Relaxed crystal structures

MnNi3N (Pm-3m), relaxed in PBE:
{"group": "Pm-3m", "cell": {"a": 3.788}, "sites": [["Ni", "3c", 0, 0.5, 0.5], ["Mn", "1a", 0, 0, 0], ["N", "1b", 0.5, 0.5, 0.5]]}

MoMn3N (Pm-3m), relaxed in r2SCAN:
{"group": "Pm-3m", "cell": {"a": 3.924}, "sites": [["Mn", "3c", 0, 0.5, 0.5], ["Mo", "1a", 0, 0, 0], ["N", "1b", 0.5, 0.5, 0.5]]}

LaMn3N (Pm-3m), relaxed in r2SCAN:
{"group": "Pm-3m", "cell": {"a": 4.242}, "sites": [["Mn", "3c", 0, 0.5, 0.5], ["La", "1a", 0, 0, 0], ["N", "1b", 0.5, 0.5, 0.5]]}
